Relaxed structures from a DFT study of an adlayer of OH on Si-terminated C54-TiSi2(111)

They can include metastable forms and reference structures, such as a clean host or a free molecule. Learned potentials proposed many of the starting structures, and made any amorphous part.

A slab (H9O9Si48Ti24), relaxed in rev-vdW-DF2 with the first 30 atoms held:
90
Lattice="11.8869 0 0 -3.2621 11.4608 0 0 0 22.5" pbc="T T F"
Si 0.07 2.651 6
Si 6.014 2.651 6
Si 2.945 6.471 6
Si 8.889 6.471 6
Si -0.123 10.292 6
Si 5.82 10.292 6
Si 3.042 1.896 6.934
Si 8.986 1.896 6.934
Si -0.026 5.716 6.934
Si 5.917 5.716 6.934
Si 2.849 9.536 6.934
Si 8.792 9.536 6.934
Ti 5.072 0.384 7.256
Ti 11.016 0.384 7.256
Ti 2.004 4.204 7.256
Ti 7.947 4.204 7.256
Ti -1.065 8.024 7.256
Ti 4.879 8.024 7.256
Ti -0.968 3.448 8.19
Ti 4.975 3.448 8.19
Ti 1.907 7.269 8.19
Ti 7.85 7.269 8.19
Ti -1.162 11.089 8.19
Ti 4.782 11.089 8.19
Si 1.062 1.936 8.512
Si 7.005 1.936 8.512
Si 3.937 5.757 8.512
Si 9.88 5.757 8.512
Si 0.868 9.577 8.512
Si 6.812 9.577 8.512
Si 4.013 1.205 9.428
Si 9.974 1.206 9.445
Si 0.922 5.004 9.449
Si 6.885 5.012 9.433
Si 3.803 8.835 9.416
Si -2.125 8.832 9.462
Si 2.919 3.444 9.712
Si 8.878 3.429 9.733
Si -0.135 7.259 9.717
Si 5.781 7.263 9.707
Si 2.722 11.086 9.707
Si 8.672 11.072 9.729
Si 8.756 6.49 10.528
Si 5.922 2.682 10.643
Si 5.727 10.351 10.564
Si -0.032 2.708 10.682
Si 2.837 6.492 10.656
Si -0.198 10.345 10.661
Ti 1.978 1.16 10.971
Ti 7.934 1.171 11.002
Ti -1.123 4.995 11.05
Ti 4.854 4.973 10.979
Ti 1.808 8.8 10.983
Ti 7.726 8.789 11.111
Ti -1.111 8.039 11.93
Ti 4.971 0.351 11.977
Ti 10.925 0.391 11.966
Ti 7.801 4.134 11.971
Ti 1.917 4.17 11.974
Ti 4.697 7.942 11.971
Si 3.941 2.65 12.107
Si 0.86 6.487 12.123
Si 6.737 6.467 12.119
Si -2.194 10.311 12.11
Si 3.741 10.317 12.114
Si 9.908 2.709 12.181
Si 9.069 6.391 12.886
Si 6.108 9.852 12.899
Si 0.758 1.81 13.244
Si 6.698 1.839 13.26
Si 3.592 5.63 13.264
Si 0.529 9.455 13.3
O 6.79 3.518 13.738
O 0.91 3.464 13.757
O 3.714 7.292 13.762
O 0.7 11.124 13.775
O 6.625 11.16 13.881
H 3.172 0.202 14.038
H 5.961 4.007 14.016
H 2.89 7.798 14.033
H 9.136 0.284 14.192
O 4.57 4.962 14.521
O 1.563 8.81 14.515
O 1.59 1.138 14.601
O 7.612 1.2 14.574
H 1.355 3.567 14.617
H 1.145 0.317 14.883
H 4.898 5.65 15.132
H 1.937 9.513 15.08
H 7.848 1.897 15.216

A slab (H9O9Si48Ti24), relaxed in rev-vdW-DF2 with the first 30 atoms held:
90
Lattice="11.8869 0 0 -3.2621 11.4608 0 0 0 22.5" pbc="T T F"
Si 0.07 2.651 6
Si 6.014 2.651 6
Si 2.945 6.471 6
Si 8.889 6.471 6
Si -0.123 10.292 6
Si 5.82 10.292 6
Si 3.042 1.896 6.934
Si 8.986 1.896 6.934
Si -0.026 5.716 6.934
Si 5.917 5.716 6.934
Si 2.849 9.536 6.934
Si 8.792 9.536 6.934
Ti 5.072 0.384 7.256
Ti 11.016 0.384 7.256
Ti 2.004 4.204 7.256
Ti 7.947 4.204 7.256
Ti -1.065 8.024 7.256
Ti 4.879 8.024 7.256
Ti -0.968 3.448 8.19
Ti 4.975 3.448 8.19
Ti 1.907 7.269 8.19
Ti 7.85 7.269 8.19
Ti -1.162 11.089 8.19
Ti 4.782 11.089 8.19
Si 1.062 1.936 8.512
Si 7.005 1.936 8.512
Si 3.937 5.757 8.512
Si 9.88 5.757 8.512
Si 0.868 9.577 8.512
Si 6.812 9.577 8.512
Si 4.014 1.203 9.427
Si 9.977 1.206 9.448
Si 6.885 5.011 9.433
Si 3.804 8.835 9.418
Si 0.923 5.004 9.451
Si -2.125 8.834 9.462
Si 2.922 3.442 9.709
Si 8.879 3.429 9.734
Si -0.137 7.256 9.714
Si 5.78 7.264 9.709
Si 2.721 11.086 9.71
Si 8.673 11.073 9.734
Si 8.753 6.489 10.528
Si 5.921 2.683 10.646
Si 5.729 10.354 10.567
Si -0.036 2.706 10.67
Si 2.833 6.486 10.653
Si -0.2 10.342 10.658
Ti 1.98 1.162 10.969
Ti 7.933 1.172 11.002
Ti -1.126 4.993 11.045
Ti 4.854 4.973 10.979
Ti 1.805 8.796 10.983
Ti 7.73 8.792 11.114
Ti -1.113 8.037 11.925
Ti 4.963 0.347 11.983
Ti 10.94 0.392 11.982
Ti 7.798 4.137 11.969
Ti 1.913 4.166 11.961
Ti 4.692 7.942 11.972
Si 3.936 2.651 12.104
Si 0.853 6.475 12.124
Si 6.732 6.47 12.118
Si -2.183 10.311 12.125
Si 3.738 10.318 12.112
Si 9.908 2.712 12.182
Si 9.058 6.405 12.886
Si 6.111 9.846 12.903
Si 0.789 1.825 13.244
Si 6.693 1.843 13.26
Si 3.585 5.632 13.261
Si 0.516 9.45 13.3
O 6.786 3.521 13.74
O 0.89 3.482 13.794
H 0.034 3.957 13.833
O 3.702 7.293 13.76
O 0.67 11.114 13.76
O 6.618 11.168 13.866
H 3.119 0.173 14.032
H 5.957 4.01 14.015
H 2.879 7.798 14.032
H 9.128 0.288 14.182
O 1.755 1.161 14.5
O 4.555 4.96 14.518
O 1.546 8.801 14.515
O 7.609 1.202 14.572
H 2.059 1.835 15.137
H 4.865 5.641 15.146
H 1.902 9.498 15.1
H 7.851 1.895 15.214

A slab (H9O9Si48Ti24), relaxed in rev-vdW-DF2 with the first 30 atoms held:
90
Lattice="11.8869 0 0 -3.2621 11.4608 0 0 0 22.5" pbc="T T F"
Si 0.07 2.651 6
Si 6.014 2.651 6
Si 2.945 6.471 6
Si 8.889 6.471 6
Si -0.123 10.292 6
Si 5.82 10.292 6
Si 3.042 1.896 6.934
Si 8.986 1.896 6.934
Si -0.026 5.716 6.934
Si 5.917 5.716 6.934
Si 2.849 9.536 6.934
Si 8.792 9.536 6.934
Ti 5.072 0.384 7.256
Ti 11.016 0.384 7.256
Ti 2.004 4.204 7.256
Ti 7.947 4.204 7.256
Ti -1.065 8.024 7.256
Ti 4.879 8.024 7.256
Ti -0.968 3.448 8.19
Ti 4.975 3.448 8.19
Ti 1.907 7.269 8.19
Ti 7.85 7.269 8.19
Ti -1.162 11.089 8.19
Ti 4.782 11.089 8.19
Si 1.062 1.936 8.512
Si 7.005 1.936 8.512
Si 3.937 5.757 8.512
Si 9.88 5.757 8.512
Si 0.868 9.577 8.512
Si 6.812 9.577 8.512
Si 4.012 1.204 9.421
Si 6.881 5.002 9.425
Si 3.808 8.838 9.425
Si 9.961 1.194 9.457
Si 0.931 5.017 9.452
Si -2.129 8.836 9.458
Si 2.926 3.446 9.72
Si 8.864 3.426 9.732
Si -0.141 7.263 9.723
Si 5.799 7.258 9.717
Si 2.723 11.089 9.705
Si 8.673 11.073 9.708
Si 8.757 6.549 10.55
Si 5.683 10.296 10.532
Si 5.918 2.671 10.64
Si 2.857 6.504 10.645
Si -0.011 2.72 10.686
Si -0.22 10.327 10.653
Ti 1.989 1.159 10.963
Ti 4.877 4.989 10.99
Ti 1.788 8.799 10.981
Ti 7.938 1.141 11.095
Ti -1.126 5.002 11.055
Ti 7.702 8.814 11.07
Ti 4.92 0.357 11.936
Ti 10.953 0.388 11.914
Ti 7.794 4.13 11.982
Ti 1.926 4.17 11.981
Ti -1.101 8.039 11.968
Ti 4.723 7.971 11.963
Si 3.957 2.666 12.136
Si 9.897 2.671 12.149
Si 0.885 6.475 12.119
Si -2.207 10.311 12.124
Si 3.658 10.299 12.124
Si 6.82 6.543 12.179
Si 9.174 6.096 12.861
Si 5.977 10.235 12.895
Si 0.725 1.749 13.289
Si 6.506 1.879 13.326
Si 3.612 5.663 13.251
Si 0.583 9.506 13.265
O 6.734 3.555 13.726
O 3.73 7.336 13.738
O 0.93 3.415 13.754
O 0.7 11.165 13.76
O -2.04 7.286 13.924
H 3.165 0.226 14.041
H 5.944 4.094 14.034
H 2.912 7.841 14.022
H 9.213 7.943 14.275
O 4.572 5.017 14.537
O 1.565 8.848 14.516
O 1.627 1.108 14.619
H 1.378 3.529 14.611
O 6.979 1.173 14.768
H 1.196 0.29 14.928
H 4.884 5.719 15.14
H 1.926 9.547 15.095
H 7.317 1.795 15.437

A slab (H9O9Si48Ti24), relaxed in rev-vdW-DF2 with the first 30 atoms held:
90
Lattice="11.8869 0 0 -3.2621 11.4608 0 0 0 22.5" pbc="T T F"
Si 0.07 2.651 6
Si 6.014 2.651 6
Si 2.945 6.471 6
Si 8.889 6.471 6
Si -0.123 10.292 6
Si 5.82 10.292 6
Si 3.042 1.896 6.934
Si 8.986 1.896 6.934
Si -0.026 5.716 6.934
Si 5.917 5.716 6.934
Si 2.849 9.536 6.934
Si 8.792 9.536 6.934
Ti 5.072 0.384 7.256
Ti 11.016 0.384 7.256
Ti 2.004 4.204 7.256
Ti 7.947 4.204 7.256
Ti -1.065 8.024 7.256
Ti 4.879 8.024 7.256
Ti -0.968 3.448 8.19
Ti 4.975 3.448 8.19
Ti 1.907 7.269 8.19
Ti 7.85 7.269 8.19
Ti -1.162 11.089 8.19
Ti 4.782 11.089 8.19
Si 1.062 1.936 8.512
Si 7.005 1.936 8.512
Si 3.937 5.757 8.512
Si 9.88 5.757 8.512
Si 0.868 9.577 8.512
Si 6.812 9.577 8.512
Si 9.953 1.21 9.421
Si 0.95 5.015 9.441
Si -2.138 8.847 9.419
Si 4.02 1.199 9.457
Si 6.87 5.013 9.453
Si 3.814 8.831 9.474
Si 2.932 3.427 9.748
Si 8.868 3.449 9.718
Si -0.154 7.26 9.717
Si 5.803 7.26 9.713
Si 2.73 11.071 9.708
Si 8.671 11.1 9.714
Si 2.799 6.518 10.54
Si -0.246 10.31 10.539
Si -0.013 2.676 10.642
Si 8.791 6.502 10.646
Si 5.915 2.729 10.674
Si 5.738 10.342 10.65
Ti 7.931 1.165 10.962
Ti -1.08 4.979 10.986
Ti 7.741 8.802 10.978
Ti 2.01 1.147 11.1
Ti 4.818 5.008 11.062
Ti 1.768 8.819 11.176
Ti 5.018 0.394 11.906
Ti 4.839 8.044 11.929
Ti 10.869 0.347 11.975
Ti 1.849 4.165 11.985
Ti 7.862 4.168 11.976
Ti -1.241 7.996 11.955
Si 9.9 2.659 12.13
Si 6.813 6.479 12.128
Si -2.228 10.318 12.115
Si 3.758 10.322 12.133
Si 3.957 2.693 12.191
Si 0.791 6.52 12.159
Si 3.128 6.401 12.892
Si 0.02 10.197 13.047
Si 6.688 1.768 13.28
Si 0.672 1.882 13.339
Si 9.542 5.675 13.252
Si 6.476 9.452 13.304
O 0.784 3.574 13.687
O 9.669 7.345 13.725
O 6.844 3.441 13.787
O 6.621 11.122 13.75
H 6 3.929 13.868
H 9.071 0.175 14.041
H -0.008 4.082 14.033
H 8.855 7.85 14.028
O 7.713 1.132 14.507
O -1.392 5.013 14.523
O 7.508 8.811 14.521
O -0.156 10.382 14.738
H 1.681 0.435 14.784
O 1.234 1.308 14.792
H 8.039 1.824 15.114
H 7.842 9.498 15.129
H -1.095 5.687 15.165
H 0.621 10.774 15.179

A slab (H12O12Si48Ti24), relaxed in rev-vdW-DF2 with the first 30 atoms held:
96
Lattice="11.8869 0 0 -3.2621 11.4608 0 0 0 22.5" pbc="T T F"
Si 0.07 2.651 6
Si 6.014 2.651 6
Si 2.945 6.471 6
Si 8.889 6.471 6
Si -0.123 10.292 6
Si 5.82 10.292 6
Si 3.042 1.896 6.934
Si 8.986 1.896 6.934
Si -0.026 5.716 6.934
Si 5.917 5.716 6.934
Si 2.849 9.536 6.934
Si 8.792 9.536 6.934
Ti 5.072 0.384 7.256
Ti 11.016 0.384 7.256
Ti 2.004 4.204 7.256
Ti 7.947 4.204 7.256
Ti -1.065 8.024 7.256
Ti 4.879 8.024 7.256
Ti -0.968 3.448 8.19
Ti 4.975 3.448 8.19
Ti 1.907 7.269 8.19
Ti 7.85 7.269 8.19
Ti -1.162 11.089 8.19
Ti 4.782 11.089 8.19
Si 1.062 1.936 8.512
Si 7.005 1.936 8.512
Si 3.937 5.757 8.512
Si 9.88 5.757 8.512
Si 0.868 9.577 8.512
Si 6.812 9.577 8.512
Si 4.01 1.177 9.442
Si 9.961 1.194 9.42
Si 0.926 5.026 9.414
Si -2.128 8.832 9.421
Si 3.835 8.852 9.444
Si 6.876 5.011 9.456
Si 8.873 3.434 9.713
Si 2.89 3.456 9.669
Si 5.801 7.25 9.729
Si -0.151 7.272 9.705
Si 8.668 11.065 9.696
Si 2.74 11.09 9.751
Si -0.021 2.685 10.611
Si 2.841 6.555 10.558
Si -0.217 10.311 10.649
Si 8.803 6.499 10.653
Si 5.745 10.331 10.655
Si 5.985 2.693 10.766
Ti 1.95 1.119 10.986
Ti 7.957 1.155 11.015
Ti -1.074 4.977 10.983
Ti 1.807 8.842 11.027
Ti 7.726 8.774 10.957
Ti 4.824 4.988 11.065
Ti 10.917 0.316 11.949
Si 3.829 2.664 11.876
Ti 4.894 0.299 12.01
Ti 1.83 4.149 11.952
Ti 7.941 4.203 11.961
Ti -1.185 7.968 11.965
Ti 4.824 8.041 11.97
Si 9.951 2.636 12.104
Si 0.873 6.513 12.111
Si 6.822 6.456 12.124
Si -2.216 10.252 12.055
Si 3.834 10.376 12.153
Si 3.26 6.044 12.882
Si 0.681 1.861 13.225
Si 9.622 5.664 13.267
Si 0.491 9.441 13.26
Si 6.584 9.433 13.258
Si 7.299 1.715 13.382
O 0.862 3.499 13.723
O 5.647 1.414 13.794
O 9.713 7.307 13.778
O 0.523 11.102 13.797
O 6.828 11.058 13.794
O 7.3 3.394 13.883
O 3.754 7.356 13.869
H 2.951 0.144 13.989
H 8.873 7.79 14.039
H 6.423 3.745 14.13
H 0.064 4.009 14.053
H 9.333 0.135 14.19
H 2.998 7.927 14.181
O -1.312 4.977 14.53
O 7.481 8.667 14.522
H 5.438 0.894 14.591
O 1.406 1.104 14.591
O 1.397 8.793 14.578
H 0.958 0.245 14.716
O 8.123 1.054 14.742
H -0.993 5.659 15.153
H 7.731 9.29 15.229
H 1.565 9.451 15.277
H 8.402 1.737 15.379

A slab (H12O12Si48Ti24), relaxed in rev-vdW-DF2 with the first 30 atoms held:
96
Lattice="11.8869 0 0 -3.2621 11.4608 0 0 0 22.5" pbc="T T F"
Si 0.07 2.651 6
Si 6.014 2.651 6
Si 2.945 6.471 6
Si 8.889 6.471 6
Si -0.123 10.292 6
Si 5.82 10.292 6
Si 3.042 1.896 6.934
Si 8.986 1.896 6.934
Si -0.026 5.716 6.934
Si 5.917 5.716 6.934
Si 2.849 9.536 6.934
Si 8.792 9.536 6.934
Ti 5.072 0.384 7.256
Ti 11.016 0.384 7.256
Ti 2.004 4.204 7.256
Ti 7.947 4.204 7.256
Ti -1.065 8.024 7.256
Ti 4.879 8.024 7.256
Ti -0.968 3.448 8.19
Ti 4.975 3.448 8.19
Ti 1.907 7.269 8.19
Ti 7.85 7.269 8.19
Ti -1.162 11.089 8.19
Ti 4.782 11.089 8.19
Si 1.062 1.936 8.512
Si 7.005 1.936 8.512
Si 3.937 5.757 8.512
Si 9.88 5.757 8.512
Si 0.868 9.577 8.512
Si 6.812 9.577 8.512
Si 4 1.181 9.431
Si 9.976 1.202 9.444
Si 0.941 5.028 9.425
Si 6.899 5.013 9.443
Si -2.138 8.828 9.446
Si 3.813 8.832 9.422
Si 8.869 3.424 9.713
Si 2.899 3.456 9.672
Si 5.795 7.246 9.719
Si -0.137 7.264 9.709
Si 2.727 11.099 9.734
Si 8.673 11.064 9.713
Si -0.001 2.699 10.629
Si 5.713 10.354 10.556
Si 5.973 2.668 10.75
Si 2.85 6.508 10.655
Si 8.794 6.517 10.651
Si -0.218 10.299 10.652
Ti 1.961 1.117 10.978
Ti -1.09 4.981 10.967
Ti 4.856 4.964 10.981
Ti 1.816 8.822 10.999
Ti 7.693 8.797 11.031
Ti 7.953 1.155 11.06
Si 3.832 2.666 11.888
Ti -1.166 7.965 11.944
Ti 4.89 0.296 12.015
Ti 10.969 0.376 11.962
Ti 1.881 4.196 11.952
Ti 7.907 4.201 11.953
Ti 4.745 7.942 11.978
Si 9.943 2.667 12.099
Si 0.867 6.492 12.108
Si 6.823 6.466 12.116
Si -2.209 10.258 12.086
Si 3.791 10.35 12.139
Si 6.157 9.87 12.877
Si 0.743 1.865 13.238
Si 9.614 5.657 13.236
Si 0.49 9.395 13.249
Si 3.62 5.621 13.261
Si 7.238 1.802 13.42
O 0.875 3.511 13.748
O 5.615 1.381 13.823
O 7.126 3.481 13.849
O 3.747 7.282 13.773
O 9.688 7.308 13.794
H 8.831 7.784 13.785
O 0.531 11.039 13.796
O 6.814 11.081 13.887
H 2.954 0.077 14.021
H 0.057 4.02 14.02
H 2.913 7.773 14.024
H 6.232 3.844 14.067
H 9.404 0.242 14.305
O 1.678 1.171 14.504
O 4.561 4.908 14.504
O -1.332 4.991 14.518
O 1.45 8.713 14.514
H 5.444 0.83 14.607
O 8.113 1.218 14.776
H 2.036 1.852 15.106
H 4.89 5.573 15.139
H -1.022 5.678 15.139
H 1.71 9.365 15.191
H 8.351 1.93 15.397

A slab (H12O12Si48Ti24), relaxed in rev-vdW-DF2 with the first 30 atoms held:
96
Lattice="11.8869 0 0 -3.2621 11.4608 0 0 0 22.5" pbc="T T F"
Si 0.07 2.651 6
Si 6.014 2.651 6
Si 2.945 6.471 6
Si 8.889 6.471 6
Si -0.123 10.292 6
Si 5.82 10.292 6
Si 3.042 1.896 6.934
Si 8.986 1.896 6.934
Si -0.026 5.716 6.934
Si 5.917 5.716 6.934
Si 2.849 9.536 6.934
Si 8.792 9.536 6.934
Ti 5.072 0.384 7.256
Ti 11.016 0.384 7.256
Ti 2.004 4.204 7.256
Ti 7.947 4.204 7.256
Ti -1.065 8.024 7.256
Ti 4.879 8.024 7.256
Ti -0.968 3.448 8.19
Ti 4.975 3.448 8.19
Ti 1.907 7.269 8.19
Ti 7.85 7.269 8.19
Ti -1.162 11.089 8.19
Ti 4.782 11.089 8.19
Si 1.062 1.936 8.512
Si 7.005 1.936 8.512
Si 3.937 5.757 8.512
Si 9.88 5.757 8.512
Si 0.868 9.577 8.512
Si 6.812 9.577 8.512
Si 4.003 1.185 9.435
Si 9.974 1.202 9.439
Si 0.939 5.029 9.417
Si -2.135 8.825 9.445
Si 3.812 8.833 9.424
Si 6.89 5.012 9.454
Si 8.869 3.428 9.715
Si 2.902 3.454 9.669
Si 5.797 7.244 9.724
Si -0.135 7.266 9.714
Si 2.73 11.101 9.736
Si 8.672 11.061 9.705
Si -0.007 2.696 10.614
Si 2.841 6.511 10.636
Si 5.712 10.352 10.559
Si 8.799 6.516 10.66
Si -0.211 10.307 10.655
Si 5.979 2.679 10.765
Ti 1.954 1.117 10.982
Ti -1.082 4.984 10.967
Ti 4.838 4.97 11.026
Ti 1.816 8.827 11.004
Ti 7.693 8.793 11.028
Ti 7.961 1.159 11.062
Ti 10.96 0.371 11.941
Si 3.825 2.662 11.887
Ti 1.858 4.186 11.928
Ti 4.903 0.311 12.013
Ti 7.931 4.208 11.958
Ti -1.153 7.97 11.951
Ti 4.745 7.954 11.973
Si 9.964 2.664 12.106
Si 0.889 6.493 12.135
Si 6.822 6.46 12.13
Si -2.212 10.252 12.069
Si 3.803 10.364 12.146
Si 6.176 9.864 12.88
Si 0.73 1.868 13.234
Si 9.657 5.654 13.246
Si 3.508 5.7 13.274
Si 0.499 9.423 13.254
Si 7.282 1.776 13.429
O 0.909 3.508 13.722
O 3.713 7.346 13.732
O 5.637 1.436 13.835
O 9.706 7.306 13.802
H 8.839 7.762 13.787
O 0.549 11.076 13.803
O 7.258 3.46 13.884
O 6.852 11.065 13.899
H 2.978 0.119 14.008
H 0.117 4.019 14.059
H 2.917 7.858 14.053
H 6.404 3.85 14.162
H 9.434 0.217 14.32
O -1.295 4.987 14.527
O 1.462 8.756 14.524
H 5.449 0.871 14.607
O 1.493 1.115 14.585
H 3.861 4.041 14.706
O 4.109 4.984 14.683
H 0.992 0.308 14.81
O 8.132 1.155 14.785
H -1.017 5.659 15.178
H 1.701 9.403 15.214
H 8.348 1.845 15.438

A slab (H12O12Si48Ti24), relaxed in rev-vdW-DF2 with the first 30 atoms held:
96
Lattice="11.8869 0 0 -3.2621 11.4608 0 0 0 22.5" pbc="T T F"
Si 0.07 2.651 6
Si 6.014 2.651 6
Si 2.945 6.471 6
Si 8.889 6.471 6
Si -0.123 10.292 6
Si 5.82 10.292 6
Si 3.042 1.896 6.934
Si 8.986 1.896 6.934
Si -0.026 5.716 6.934
Si 5.917 5.716 6.934
Si 2.849 9.536 6.934
Si 8.792 9.536 6.934
Ti 5.072 0.384 7.256
Ti 11.016 0.384 7.256
Ti 2.004 4.204 7.256
Ti 7.947 4.204 7.256
Ti -1.065 8.024 7.256
Ti 4.879 8.024 7.256
Ti -0.968 3.448 8.19
Ti 4.975 3.448 8.19
Ti 1.907 7.269 8.19
Ti 7.85 7.269 8.19
Ti -1.162 11.089 8.19
Ti 4.782 11.089 8.19
Si 1.062 1.936 8.512
Si 7.005 1.936 8.512
Si 3.937 5.757 8.512
Si 9.88 5.757 8.512
Si 0.868 9.577 8.512
Si 6.812 9.577 8.512
Si 3.993 1.191 9.432
Si 9.975 1.203 9.439
Si 0.946 5.026 9.424
Si 6.897 5.01 9.445
Si -2.136 8.827 9.448
Si 3.81 8.834 9.425
Si 8.867 3.424 9.711
Si 2.907 3.452 9.684
Si 5.795 7.244 9.721
Si -0.136 7.262 9.712
Si 2.718 11.107 9.731
Si 8.672 11.064 9.708
Si 0 2.704 10.622
Si -0.217 10.303 10.648
Si 5.724 10.355 10.551
Si 2.85 6.508 10.658
Si 8.792 6.512 10.652
Si 5.967 2.658 10.755
Ti 1.955 1.119 10.98
Ti -1.089 4.981 10.965
Ti 4.855 4.96 10.981
Ti 1.812 8.824 11.005
Ti 7.691 8.79 11.031
Ti 7.96 1.153 11.061
Si 3.839 2.655 11.935
Ti 7.9 4.193 11.949
Ti -1.166 7.961 11.95
Ti 4.89 0.293 12.037
Ti 10.967 0.375 11.952
Ti 1.883 4.191 11.954
Ti 4.749 7.94 11.98
Si 9.947 2.67 12.093
Si 0.868 6.493 12.112
Si 6.823 6.461 12.12
Si -2.217 10.252 12.07
Si 3.801 10.344 12.108
Si 6.151 9.885 12.878
Si 0.722 1.878 13.228
Si 9.601 5.649 13.232
Si 3.614 5.619 13.256
Si 0.475 9.413 13.255
Si 7.325 1.802 13.453
O 0.861 3.518 13.751
O 7.082 3.471 13.848
O 3.754 7.276 13.78
O 9.684 7.299 13.794
H 8.829 7.777 13.792
O 0.464 11.068 13.755
O 5.815 1.132 13.889
O 6.847 11.08 13.88
H 2.88 0.081 14
H 6.182 3.847 14.019
H 0.042 4.029 14.016
H 2.926 7.775 14.028
H 9.469 0.274 14.309
O 1.608 1.161 14.517
O 4.558 4.89 14.498
O -1.357 4.974 14.521
O 1.473 8.784 14.512
H 5.273 1.477 14.622
O 8.314 1.358 14.783
H 4.898 5.552 15.13
H 1.79 9.486 15.112
H 1.922 1.823 15.161
H 8.701 2.128 15.238
H -1.054 5.656 15.151

A slab (H15O15Si48Ti24), relaxed in rev-vdW-DF2 with the first 30 atoms held:
102
Lattice="11.8869 0 0 -3.2621 11.4608 0 0 0 22.5" pbc="T T F"
Si 0.07 2.651 6
Si 6.014 2.651 6
Si 2.945 6.471 6
Si 8.889 6.471 6
Si -0.123 10.292 6
Si 5.82 10.292 6
Si 3.042 1.896 6.934
Si 8.986 1.896 6.934
Si -0.026 5.716 6.934
Si 5.917 5.716 6.934
Si 2.849 9.536 6.934
Si 8.792 9.536 6.934
Ti 5.072 0.384 7.256
Ti 11.016 0.384 7.256
Ti 2.004 4.204 7.256
Ti 7.947 4.204 7.256
Ti -1.065 8.024 7.256
Ti 4.879 8.024 7.256
Ti -0.968 3.448 8.19
Ti 4.975 3.448 8.19
Ti 1.907 7.269 8.19
Ti 7.85 7.269 8.19
Ti -1.162 11.089 8.19
Ti 4.782 11.089 8.19
Si 1.062 1.936 8.512
Si 7.005 1.936 8.512
Si 3.937 5.757 8.512
Si 9.88 5.757 8.512
Si 0.868 9.577 8.512
Si 6.812 9.577 8.512
Si 3.992 1.17 9.432
Si 9.979 1.2 9.45
Si 0.962 5.028 9.416
Si 6.91 5.016 9.447
Si 3.816 8.863 9.409
Si -2.147 8.808 9.451
Si 8.861 3.434 9.689
Si 2.904 3.456 9.662
Si -0.154 7.255 9.692
Si 5.79 7.261 9.714
Si 8.671 11.049 9.705
Si 2.73 11.101 9.744
Si 2.88 6.535 10.611
Si 5.722 10.361 10.627
Si 0.06 2.681 10.654
Si 5.926 2.655 10.682
Si -0.226 10.292 10.65
Si 8.763 6.451 10.866
Ti 1.969 1.081 10.976
Ti 7.926 1.193 11.019
Ti -1.044 4.96 10.978
Ti 4.869 4.969 10.973
Ti 1.814 8.833 10.981
Ti 7.688 8.782 11.036
Ti 10.983 0.394 11.945
Si 3.836 2.655 11.884
Ti 1.914 4.199 11.928
Ti -1.126 7.988 11.918
Ti 4.697 8.023 11.929
Ti 4.876 0.277 12.022
Si 9.957 2.695 11.998
Ti 7.797 4.096 11.97
Si 0.931 6.496 12.049
Si -2.234 10.228 12.111
Si 3.842 10.393 12.172
Si 6.698 6.47 12.303
Si 10.066 5.518 13.17
Si 3.623 5.651 13.232
Si 0.513 9.384 13.237
Si 6.385 9.642 13.191
Si 7.089 1.797 13.375
O 0.962 3.426 13.694
O 6.707 3.439 13.663
O 3.743 7.322 13.705
O 6.675 11.255 13.725
Si 0.389 1.782 13.793
H 0.221 4.068 13.808
O 0.516 10.999 13.767
O 5.578 1.219 13.917
H 5.809 3.77 13.946
O -1.737 7.087 13.876
H 2.944 0.087 13.979
O 8.832 4.772 14.014
H 2.926 7.8 14.027
H 9.19 0.387 14.068
O 6.91 6.419 14.059
H 8.084 5.383 14.327
H 9.344 7.478 14.267
O 1.857 1.119 14.416
O 4.554 4.938 14.468
H 6.922 7.326 14.476
O 1.433 8.673 14.508
H 5.53 0.517 14.588
O 8.106 1.404 14.703
O 6.925 8.922 14.666
H 5.254 5.562 14.776
H 8.583 2.191 15.034
H 2.246 1.7 15.1
O -0.523 1.973 15.207
H 1.579 9.253 15.277
H 10.825 1.187 15.39
H 7.171 9.55 15.367
